Relaxed structures: Pnma NaMgF3(010) on I-4 Cu2ZnSnS4(100)

2 cells of NaMgF3(010) on 1 of Cu2ZnSnS4(100), with [100] along [010]; the film is strained by +2.2% and −0.9% in the plane and −0.2% along its normal. The learned potential PET-MAD placed the film on the substrate, for up to three pairs of terminations. DFT then relaxed up to 6 Å on each side of the interface, with the rest of the substrate held and the rest of the film rigid, and the same atoms of each slab alone.

The interface (18 Cu, 60 F, 20 Mg, 20 Na, 36 S, 9 Sn and 9 Zn atoms), relaxed in r2SCAN+rVV10:
172
Lattice="5.3958 0 0 0 10.7689 0 0 0 57.6" pbc="T T F"
S 1.843 4.797 6.971
S 3.369 6.274 7.075
Sn 2.123 8.341 8.185
Zn 5.387 5.524 8.361
Cu 2.264 3.329 8.56
Cu 0.347 10.395 8.95
S 1.499 1.409 9.493
S 4.068 4.079 9.646
S 4.008 9.297 9.658
S 1.252 6.74 9.869
Sn 0.036 2.68 11.049
Cu 2.706 5.37 10.964
Zn 2.773 10.751 10.957
Cu 5.345 8.118 11.111
S 4.066 6.667 12.316
S 1.294 9.521 12.326
S 4.011 1.289 12.442
S 1.458 4.083 12.424
Cu 0 0 13.721
Cu 2.698 2.692 13.721
Zn 0 5.385 13.721
Sn 2.698 8.077 13.721
S 1.393 1.3 14.992
S 3.968 4.085 15.026
S 1.305 6.684 15.149
S 4.125 9.469 15.114
Zn 2.698 0 16.419
Sn 0 2.692 16.419
Cu 2.698 5.385 16.419
Cu 0 8.077 16.419
S 4.091 6.684 17.69
S 1.27 9.469 17.724
S 4.003 1.3 17.846
S 1.428 4.085 17.812
Cu 0 0 19.117
Cu 2.698 2.692 19.117
Zn 0 5.385 19.117
Sn 2.698 8.077 19.117
S 1.393 1.3 20.387
S 3.968 4.085 20.422
S 1.305 6.684 20.544
S 4.125 9.469 20.51
Zn 2.698 0 21.815
Sn 0 2.692 21.815
Cu 2.698 5.385 21.815
Cu 0 8.077 21.815
S 4.091 6.684 23.085
S 1.27 9.469 23.12
S 4.003 1.3 23.242
S 1.428 4.085 23.208
Cu 0 0 24.513
Cu 2.698 2.692 24.513
Zn 0 5.385 24.513
Sn 2.698 8.077 24.513
S 1.395 1.273 25.787
S 3.926 4.101 25.816
S 1.314 6.688 25.927
S 4.108 9.512 25.909
Sn 5.34 2.656 27.147
Cu 0.055 8.153 27.17
Cu 2.702 5.443 27.267
Zn 2.597 10.694 27.269
S 4.139 6.801 28.406
S 1.329 4.066 28.516
S 1.441 9.253 28.636
S 3.879 1.374 28.709
Cu 5.245 10.555 29.19
Cu 3.052 3.213 29.637
Zn 0.028 5.517 29.79
Sn 3.309 8.352 30.237
S 3.552 4.738 31.106
S 1.979 6.185 31.071
F 5.159 7.973 33.047
F 5.125 2.57 33.167
F 2.457 8.395 33.179
F 2.409 2.976 33.356
Mg 3.982 4.079 33.649
Mg 1.304 6.869 33.618
Mg 4.015 9.427 33.646
Mg 1.263 1.497 33.666
F 2.779 0.23 33.844
F 0.086 5.329 33.911
F 0.088 10.688 33.852
F 2.79 5.647 34.061
Na 4.166 1.356 35.397
Na 1.504 4.189 35.414
Na 1.523 9.61 35.437
F 1.079 1.921 35.531
F 3.876 3.59 35.53
Na 4.232 6.692 35.494
F 1.093 7.383 35.492
F 3.848 8.962 35.501
F 2.863 0.32 36.967
F 0.177 5.222 36.992
F 2.872 5.718 37.022
F 0.172 10.587 37.001
Mg 1.265 1.421 37.414
Mg 3.978 4.116 37.411
Mg 1.278 6.816 37.395
Mg 3.975 9.5 37.404
F 5.087 2.527 37.818
F 2.387 3.01 37.777
F 5.078 7.903 37.79
F 2.381 8.413 37.774
F 1.455 0.903 39.296
Na 3.708 1.49 39.295
Na 1.016 4.053 39.296
F 4.143 4.641 39.296
F 1.455 6.287 39.296
Na 3.708 6.874 39.295
Na 1.016 9.437 39.296
F 4.143 10.025 39.296
F 5.086 2.512 40.801
F 2.387 3.025 40.806
F 5.086 7.897 40.801
F 2.387 8.41 40.806
Mg 1.29 1.421 41.179
Mg 3.988 4.115 41.18
Mg 1.29 6.806 41.179
Mg 3.988 9.499 41.18
F 2.89 0.332 41.557
F 0.192 5.204 41.554
F 2.89 5.716 41.557
F 0.192 10.588 41.554
Na 4.265 1.354 43.064
F 1.123 1.941 43.063
F 3.833 3.59 43.063
Na 1.56 4.175 43.062
Na 4.265 6.739 43.064
F 1.123 7.325 43.063
F 3.833 8.975 43.063
Na 1.56 9.559 43.062
F 2.889 0.333 44.569
F 0.193 5.203 44.573
F 2.889 5.717 44.569
F 0.193 10.588 44.573
Mg 1.289 1.422 44.947
Mg 3.986 4.116 44.947
Mg 1.289 6.807 44.947
Mg 3.986 9.5 44.947
F 5.085 2.513 45.325
F 2.386 3.026 45.32
F 5.085 7.897 45.325
F 2.386 8.411 45.32
F 1.448 0.915 46.843
Na 3.716 1.485 46.828
Na 1.018 4.055 46.823
F 4.147 4.627 46.842
F 1.448 6.299 46.843
Na 3.716 6.87 46.828
Na 1.018 9.439 46.823
F 4.147 10.011 46.842
F 5.068 2.499 48.372
F 2.37 3.043 48.369
F 5.068 7.883 48.372
F 2.37 8.428 48.369
Mg 1.294 1.41 48.748
Mg 3.992 4.132 48.747
Mg 1.294 6.795 48.748
Mg 3.992 9.516 48.747
F 2.912 0.36 49.1
F 0.213 5.181 49.101
F 2.912 5.745 49.1
F 0.213 10.566 49.101
Na 4.279 1.535 50.456
Na 1.58 4.009 50.454
Na 4.279 6.919 50.456
Na 1.58 9.394 50.454
F 1.113 1.849 50.637
F 3.81 3.695 50.637
F 1.113 7.233 50.637
F 3.81 9.079 50.637

The strained slab of Pnma NaMgF3(010) alone (60 F, 20 Mg and 20 Na atoms), relaxed in r2SCAN+rVV10:
100
Lattice="5.3958 0 0 0 10.7689 0 0 0 30.72" pbc="T T F"
F 5.155 2.586 6.659
F 2.456 2.966 6.663
F 5.157 7.97 6.658
F 2.458 8.35 6.656
Mg 1.292 1.502 7.082
Mg 3.992 4.049 7.082
Mg 1.294 6.888 7.081
Mg 3.991 9.431 7.081
F 2.775 0.227 7.305
F 0.079 5.323 7.304
F 2.777 5.613 7.305
F 0.077 10.707 7.306
Na 4.195 1.342 8.841
Na 1.498 4.206 8.838
Na 4.2 6.724 8.849
Na 1.499 9.593 8.845
F 1.129 1.948 8.957
F 3.83 3.601 8.956
F 1.131 7.334 8.956
F 3.828 8.983 8.956
F 2.873 0.335 10.428
F 0.176 5.211 10.431
F 2.874 5.72 10.431
F 0.176 10.595 10.434
Mg 1.273 1.427 10.845
Mg 3.972 4.12 10.845
Mg 1.274 6.811 10.845
Mg 3.971 9.504 10.845
F 5.084 2.527 11.236
F 2.386 3.019 11.234
F 5.083 7.91 11.233
F 2.385 8.404 11.234
F 1.451 0.904 12.735
Na 3.705 1.491 12.734
Na 1.012 4.054 12.735
F 4.139 4.642 12.735
F 1.451 6.289 12.735
Na 3.705 6.876 12.734
Na 1.012 9.439 12.735
F 4.139 10.027 12.735
F 5.082 2.514 14.24
F 2.383 3.026 14.245
F 5.082 7.898 14.24
F 2.383 8.411 14.245
Mg 1.286 1.423 14.618
Mg 3.984 4.116 14.618
Mg 1.286 6.807 14.618
Mg 3.984 9.5 14.618
F 2.886 0.333 14.996
F 0.188 5.205 14.992
F 2.886 5.718 14.996
F 0.188 10.589 14.992
Na 4.261 1.356 16.502
F 1.119 1.942 16.502
F 3.829 3.592 16.502
Na 1.556 4.176 16.501
Na 4.261 6.74 16.502
F 1.119 7.326 16.502
F 3.829 8.976 16.502
Na 1.556 9.56 16.501
F 2.885 0.334 18.008
F 0.189 5.205 18.012
F 2.885 5.718 18.008
F 0.189 10.589 18.012
Mg 1.285 1.424 18.386
Mg 3.983 4.117 18.385
Mg 1.285 6.808 18.386
Mg 3.983 9.502 18.385
F 5.082 2.514 18.764
F 2.382 3.028 18.759
F 5.082 7.899 18.764
F 2.382 8.412 18.759
F 1.444 0.916 20.282
Na 3.712 1.487 20.267
Na 1.014 4.056 20.262
F 4.143 4.628 20.281
F 1.444 6.301 20.282
Na 3.712 6.871 20.267
Na 1.014 9.441 20.262
F 4.143 10.013 20.281
F 5.064 2.5 21.811
F 2.366 3.045 21.808
F 5.064 7.885 21.811
F 2.366 8.429 21.808
Mg 1.29 1.412 22.187
Mg 3.988 4.133 22.186
Mg 1.29 6.796 22.187
Mg 3.988 9.518 22.186
F 2.908 0.361 22.539
F 0.209 5.183 22.54
F 2.908 5.746 22.539
F 0.209 10.567 22.54
Na 4.274 1.536 23.895
Na 1.576 4.011 23.893
Na 4.274 6.921 23.895
Na 1.576 9.395 23.893
F 1.109 1.85 24.076
F 3.806 3.696 24.076
F 1.109 7.234 24.076
F 3.806 9.081 24.076

The interface (18 Cu, 60 F, 20 Mg, 20 Na, 36 S, 9 Sn and 9 Zn atoms), relaxed in r2SCAN+rVV10:
172
Lattice="5.3958 0 0 0 10.7689 0 0 0 57.6" pbc="T T F"
S 3.938 6.584 6.737
S 1.429 9.623 6.673
Sn 2.661 8.156 7.986
Zn 5.148 5.97 8.437
Cu 0.255 10.191 8.379
Cu 2.686 2.675 9.204
S 1.24 1.166 9.53
S 4.138 4.163 9.583
S 1.423 6.748 9.681
S 4.058 9.38 9.661
Cu 0.019 8.05 10.941
Sn 0.029 2.676 11.046
Cu 2.729 5.372 10.958
Zn 2.709 10.719 10.955
S 4.102 6.687 12.257
S 1.262 9.462 12.295
S 3.975 1.28 12.42
S 1.463 4.11 12.391
Cu 0 0 13.684
Cu 2.698 2.692 13.684
Zn 0 5.385 13.684
Sn 2.698 8.077 13.684
S 1.393 1.3 14.954
S 3.968 4.085 14.989
S 1.305 6.684 15.111
S 4.125 9.469 15.076
Zn 2.698 0 16.382
Sn 0 2.692 16.382
Cu 2.698 5.385 16.382
Cu 0 8.077 16.382
S 4.091 6.684 17.652
S 1.27 9.469 17.687
S 4.003 1.3 17.809
S 1.428 4.085 17.774
Cu 0 0 19.079
Cu 2.698 2.692 19.079
Zn 0 5.385 19.079
Sn 2.698 8.077 19.079
S 1.393 1.3 20.35
S 3.968 4.085 20.384
S 1.305 6.684 20.507
S 4.125 9.469 20.472
Zn 2.698 0 21.777
Sn 0 2.692 21.777
Cu 2.698 5.385 21.777
Cu 0 8.077 21.777
S 4.091 6.684 23.048
S 1.27 9.469 23.082
S 4.003 1.3 23.205
S 1.428 4.085 23.17
Cu 0 0 24.475
Cu 2.698 2.692 24.475
Zn 0 5.385 24.475
Sn 2.698 8.077 24.475
S 1.446 1.254 25.745
S 3.925 4.127 25.766
S 1.302 6.679 25.905
S 4.139 9.46 25.87
Sn 5.358 2.656 27.055
Cu 2.683 5.385 27.229
Cu 5.376 8.044 27.204
Zn 2.71 10.708 27.247
S 1.266 4.109 28.527
S 3.988 6.784 28.505
S 1.37 9.311 28.509
S 4.19 1.188 28.621
Cu 2.724 2.662 29.039
Zn 0.252 5.889 29.658
Cu 5.213 10.182 29.743
Sn 2.752 8.157 30.255
S 1.673 6.292 31.275
S 3.762 9.982 31.32
F 5.147 2.462 33.416
F 2.451 2.834 33.391
F 5.058 7.79 33.582
F 2.375 8.269 33.582
Mg 1.283 1.403 33.94
Mg 3.966 3.893 33.941
Mg 1.246 6.737 33.922
Mg 3.97 9.345 33.917
F 2.763 0.152 34.24
F 0.053 5.153 34.165
F 2.756 5.468 34.197
F 0.08 10.601 34.175
Na 1.492 4.13 35.743
Na 4.159 6.637 35.667
Na 1.48 9.446 35.679
Na 4.206 1.18 35.751
F 1.095 1.885 35.801
F 3.79 3.426 35.802
F 1.104 7.18 35.807
F 3.817 8.895 35.808
F 2.854 0.225 37.303
F 0.149 5.087 37.296
F 2.851 5.59 37.27
F 0.158 10.49 37.272
Mg 1.257 1.316 37.691
Mg 3.951 3.995 37.692
Mg 1.251 6.69 37.696
Mg 3.953 9.389 37.696
F 5.06 2.403 38.086
F 2.361 2.909 38.088
F 5.067 7.799 38.087
F 2.368 8.282 38.078
F 1.433 0.787 39.585
Na 3.687 1.374 39.584
Na 0.994 3.937 39.584
F 4.122 4.525 39.585
F 1.433 6.171 39.585
Na 3.687 6.758 39.584
Na 0.994 9.321 39.584
F 4.122 9.909 39.585
F 5.064 2.396 41.09
F 2.365 2.909 41.095
F 5.064 7.781 41.09
F 2.365 8.293 41.095
Mg 1.268 1.305 41.468
Mg 3.966 3.999 41.468
Mg 1.268 6.69 41.468
Mg 3.966 9.383 41.468
F 2.868 0.216 41.846
F 0.17 5.088 41.842
F 2.868 5.6 41.846
F 0.17 10.472 41.842
Na 4.243 1.238 43.352
F 1.101 1.824 43.352
F 3.811 3.474 43.352
Na 1.538 4.059 43.351
Na 4.243 6.623 43.352
F 1.101 7.209 43.352
F 3.811 8.859 43.352
Na 1.538 9.443 43.351
F 2.867 0.216 44.858
F 0.171 5.087 44.862
F 2.867 5.601 44.858
F 0.171 10.472 44.862
Mg 1.267 1.306 45.236
Mg 3.965 4 45.235
Mg 1.267 6.691 45.236
Mg 3.965 9.384 45.235
F 5.064 2.397 45.614
F 2.364 2.91 45.609
F 5.064 7.782 45.614
F 2.364 8.295 45.609
F 1.427 0.799 47.132
Na 3.694 1.369 47.116
Na 0.997 3.939 47.112
F 4.125 4.511 47.131
F 1.427 6.183 47.132
Na 3.694 6.754 47.116
Na 0.997 9.323 47.112
F 4.125 9.895 47.131
F 5.046 2.383 48.66
F 2.348 2.927 48.657
F 5.046 7.767 48.66
F 2.348 8.312 48.657
Mg 1.272 1.294 49.037
Mg 3.971 4.016 49.036
Mg 1.272 6.679 49.037
Mg 3.971 9.4 49.036
F 2.89 0.244 49.389
F 0.191 5.065 49.39
F 2.89 5.629 49.389
F 0.191 10.45 49.39
Na 4.257 1.419 50.745
Na 1.558 3.893 50.743
Na 4.257 6.803 50.745
Na 1.558 9.277 50.743
F 1.092 1.733 50.926
F 3.788 3.579 50.926
F 1.092 7.117 50.926
F 3.788 8.963 50.926

The interface (18 Cu, 60 F, 20 Mg, 20 Na, 36 S, 9 Sn and 9 Zn atoms), relaxed in r2SCAN+rVV10:
172
Lattice="5.3958 0 0 0 10.7689 0 0 0 57.6" pbc="T T F"
S 1.429 9.623 6.609
S 3.938 6.584 6.673
Sn 2.661 8.156 7.922
Cu 0.255 10.191 8.315
Zn 5.148 5.97 8.373
Cu 2.686 2.675 9.141
S 1.24 1.166 9.467
S 4.138 4.163 9.519
S 1.423 6.748 9.617
S 4.058 9.38 9.597
Cu 2.729 5.372 10.894
Cu 0.019 8.05 10.878
Zn 2.709 10.719 10.891
Sn 0.029 2.676 10.982
S 4.102 6.687 12.193
S 1.262 9.462 12.232
S 1.463 4.11 12.328
S 3.975 1.28 12.356
Cu 0 0 13.62
Cu 2.698 2.692 13.62
Zn 0 5.385 13.62
Sn 2.698 8.077 13.62
S 1.393 1.3 14.89
S 3.968 4.085 14.925
S 1.305 6.684 15.047
S 4.125 9.469 15.013
Zn 2.698 0 16.318
Sn 0 2.692 16.318
Cu 2.698 5.385 16.318
Cu 0 8.077 16.318
S 4.091 6.684 17.588
S 1.27 9.469 17.623
S 4.003 1.3 17.745
S 1.428 4.085 17.711
Cu 0 0 19.016
Cu 2.698 2.692 19.016
Zn 0 5.385 19.016
Sn 2.698 8.077 19.016
S 1.393 1.3 20.286
S 3.968 4.085 20.321
S 1.305 6.684 20.443
S 4.125 9.469 20.408
Zn 2.698 0 21.713
Sn 0 2.692 21.713
Cu 2.698 5.385 21.713
Cu 0 8.077 21.713
S 4.091 6.684 22.984
S 1.27 9.469 23.019
S 4.003 1.3 23.141
S 1.428 4.085 23.106
Cu 0 0 24.411
Cu 2.698 2.692 24.411
Zn 0 5.385 24.411
Sn 2.698 8.077 24.411
S 1.435 1.267 25.68
S 3.927 4.117 25.7
S 1.276 6.699 25.836
S 4.142 9.462 25.803
Sn 5.344 2.647 27.016
Cu 2.636 5.364 27.12
Cu 5.373 8.064 27.182
Zn 2.706 10.713 27.161
S 3.93 6.763 28.387
S 1.372 9.365 28.448
S 1.255 4.118 28.478
S 4.168 1.173 28.588
Cu 2.715 2.667 28.96
Zn 0.246 5.935 29.52
Cu 5.183 10.213 29.685
Sn 2.751 8.144 30.155
S 1.32 6.631 31.276
S 3.977 9.702 31.397
F 2.233 2.716 33.55
F 4.947 0.898 33.56
F 4.879 6.179 33.574
F 2.243 8.082 33.591
Na 2.702 0.537 33.695
Na 5.372 8.358 33.685
Na 0.006 3.045 33.779
Na 2.68 5.898 33.797
F 1.33 4.743 35.132
F 4.072 9.547 35.121
F 1.373 10.168 35.124
F 4.036 4.17 35.153
Mg 5.121 0.414 35.444
Mg 2.414 3.12 35.457
Mg 5.104 5.799 35.474
Mg 2.419 8.532 35.464
F 3.491 1.493 35.818
F 0.79 2.053 35.831
F 3.486 6.886 35.846
F 0.793 7.429 35.818
Na 2.144 0.488 37.368
Na 4.839 3.062 37.377
F 2.562 3.617 37.367
F 5.269 5.309 37.373
Na 2.143 5.863 37.385
Na 4.847 8.458 37.367
F 2.567 9.014 37.368
F 5.268 10.701 37.362
F 3.502 1.52 38.887
F 0.803 2.033 38.892
F 3.502 6.905 38.887
F 0.803 7.417 38.892
Mg 5.102 0.429 39.266
Mg 2.404 3.122 39.266
Mg 5.102 5.813 39.266
Mg 2.404 8.507 39.266
F 4.004 4.211 39.64
F 1.306 4.724 39.644
F 4.004 9.596 39.64
F 1.306 10.108 39.644
Na 2.681 0.362 41.15
F 4.935 0.948 41.149
F 2.249 2.598 41.15
Na 5.372 3.182 41.148
Na 2.681 5.747 41.15
F 4.935 6.333 41.149
F 2.249 7.982 41.15
Na 5.372 8.567 41.148
F 4.004 4.211 42.659
F 1.304 4.725 42.655
F 4.004 9.595 42.659
F 1.304 10.109 42.655
Mg 5.1 0.43 43.033
Mg 2.402 3.123 43.033
Mg 5.1 5.815 43.033
Mg 2.402 8.508 43.033
F 3.501 1.521 43.411
F 0.802 2.034 43.407
F 3.501 6.905 43.411
F 0.802 7.418 43.407
Na 2.124 0.498 44.916
Na 4.828 3.06 44.916
F 2.559 3.649 44.917
F 5.267 5.295 44.917
Na 2.124 5.882 44.916
Na 4.828 8.445 44.916
F 2.559 9.033 44.917
F 5.267 10.679 44.917
F 3.504 1.532 46.421
F 0.806 2.026 46.421
F 3.504 6.916 46.421
F 0.806 7.411 46.421
Mg 5.091 0.431 46.804
Mg 2.393 3.127 46.804
Mg 5.091 5.816 46.804
Mg 2.393 8.511 46.804
F 3.99 4.219 47.214
F 1.291 4.723 47.218
F 3.99 9.604 47.214
F 1.291 10.107 47.218
F 4.948 0.951 48.693
F 2.252 2.607 48.695
F 4.948 6.336 48.693
F 2.252 7.992 48.695
Na 2.623 0.346 48.794
Na 5.321 3.215 48.794
Na 2.623 5.731 48.794
Na 5.321 8.599 48.794
F 3.893 4.332 50.356
F 1.194 4.612 50.359
F 3.893 9.717 50.356
F 1.194 9.997 50.359
Mg 5.113 0.508 50.565
Mg 2.415 3.053 50.564
Mg 5.113 5.893 50.565
Mg 2.415 8.438 50.564
F 3.59 1.603 50.999
F 0.891 1.962 50.999
F 3.59 6.987 50.999
F 0.891 7.346 50.999

The strained slab of Pnma NaMgF3(010) alone (60 F, 20 Mg and 20 Na atoms), relaxed in r2SCAN+rVV10:
100
Lattice="5.3958 0 0 0 10.7689 0 0 0 30.72" pbc="T T F"
F 4.904 0.858 6.647
F 2.206 2.707 6.647
F 4.902 6.241 6.647
F 2.204 8.092 6.647
Na 2.674 0.55 6.817
Na 5.373 3.016 6.818
Na 2.673 5.935 6.816
Na 5.371 8.399 6.819
F 4.031 4.176 8.204
F 1.332 4.771 8.201
F 4.03 9.562 8.203
F 1.332 10.156 8.202
Mg 5.093 0.423 8.534
Mg 2.396 3.141 8.534
Mg 5.093 5.807 8.534
Mg 2.395 8.525 8.534
F 3.471 1.507 8.911
F 0.773 2.057 8.911
F 3.469 6.891 8.909
F 0.771 7.442 8.909
F 2.55 3.633 10.444
F 5.25 5.316 10.444
F 2.55 9.017 10.444
F 5.25 10.7 10.444
Na 2.124 0.49 10.452
Na 4.82 3.071 10.452
Na 2.124 5.875 10.454
Na 4.823 8.458 10.455
F 3.487 1.526 11.963
F 0.788 2.039 11.968
F 3.487 6.91 11.963
F 0.788 7.423 11.968
Mg 5.087 0.435 12.341
Mg 2.39 3.128 12.341
Mg 5.087 5.819 12.341
Mg 2.39 8.512 12.341
F 3.989 4.217 12.715
F 1.291 4.73 12.719
F 3.989 9.602 12.715
F 1.291 10.114 12.719
Na 2.666 0.368 14.225
F 4.92 0.954 14.225
F 2.234 2.604 14.225
Na 5.357 3.188 14.224
Na 2.666 5.752 14.225
F 4.92 6.338 14.225
F 2.234 7.988 14.225
Na 5.357 8.572 14.224
F 3.99 4.217 15.735
F 1.29 4.73 15.731
F 3.99 9.601 15.735
F 1.29 10.115 15.731
Mg 5.085 0.436 16.109
Mg 2.388 3.129 16.108
Mg 5.085 5.82 16.109
Mg 2.388 8.514 16.108
F 3.487 1.526 16.487
F 0.787 2.04 16.482
F 3.487 6.911 16.487
F 0.787 7.424 16.482
Na 2.11 0.503 17.991
Na 4.813 3.066 17.992
F 2.545 3.654 17.992
F 5.252 5.301 17.992
Na 2.11 5.888 17.991
Na 4.813 8.451 17.992
F 2.545 9.039 17.992
F 5.252 10.685 17.992
F 3.489 1.537 19.496
F 0.792 2.032 19.497
F 3.489 6.922 19.496
F 0.792 7.416 19.497
Mg 5.076 0.437 19.88
Mg 2.379 3.133 19.879
Mg 5.076 5.822 19.88
Mg 2.379 8.517 19.879
F 3.976 4.225 20.289
F 1.276 4.728 20.293
F 3.976 9.609 20.289
F 1.276 10.113 20.293
F 4.933 0.957 21.769
F 2.237 2.613 21.771
F 4.933 6.342 21.769
F 2.237 7.998 21.771
Na 2.609 0.352 21.87
Na 5.307 3.221 21.869
Na 2.609 5.737 21.87
Na 5.307 8.605 21.869
F 3.879 4.338 23.431
F 1.18 4.618 23.435
F 3.879 9.723 23.431
F 1.18 10.003 23.435
Mg 5.098 0.514 23.64
Mg 2.4 3.059 23.64
Mg 5.098 5.899 23.64
Mg 2.4 8.444 23.64
F 3.576 1.609 24.074
F 0.876 1.967 24.074
F 3.576 6.993 24.074
F 0.876 7.352 24.074
